Relaxed surfaces of CaV3O8 (C2/m)

Miller indices refer to the conventional cell with roughly a = 8.0 Å, b = 5.5 Å, c = 6.8 Å, beta = 92.3°. A slab's termination, or an adsorbate's site, needn't be the most stable one. Unless it was free, the lattice is the bulk crystal's, which may come from another functional.

A (001) slab (4 Ca, 32 O and 12 V atoms, net moment 4 μB), relaxed in r2SCAN:
48
Lattice="5.046 0 0 1.19 9.3263 0 0 0 28.5634" pbc="T T F"
O 1.105 6.845 7.713
O 2.986 0.843 7.945
Ca 6.178 9.116 7.956
O 4.157 5.567 9.237
V 5.609 6.46 9.238
O 2.609 3.27 9.346
V 2.482 1.574 9.387
O 0.836 1.047 9.62
O 5.429 8.064 9.85
O 1.721 5.641 10.256
V 3.161 4.627 10.573
O 3.459 1.051 10.689
O 4.625 3.642 11.098
V 4.973 0.075 11.173
O 2.641 8.391 11.234
O 3.744 5.945 12.051
O 2.156 3.706 12.159
V 0.563 3.084 12.391
V 3.699 7.629 12.375
O 0.478 1.307 12.502
O 5.282 8.419 12.509
O 5.032 3.697 13.797
O 3.061 7.79 13.871
Ca 2.942 4.882 14.071
Ca 1.196 9.221 14.492
O 1.077 6.313 14.693
O 2.962 1.08 14.766
O 2.47 3.47 16.061
O 3.902 5.684 16.055
V 2.385 1.693 16.172
V 5.485 6.474 16.188
O 0.792 1.071 16.404
O 5.44 8.158 16.512
O 1.497 5.712 17.33
V 3.021 4.701 17.391
O 3.369 1.135 17.465
O 4.535 3.726 17.874
V 4.833 0.149 17.99
O 2.417 8.462 18.307
O 3.755 6.039 18.713
O 2.112 3.73 18.944
O 0.339 1.507 19.217
V 0.466 3.202 19.177
V 3.574 7.643 19.326
O 5.027 8.536 19.326
O 5.008 3.933 20.618
Ca 3.006 4.987 20.607
O 3.033 7.258 20.851
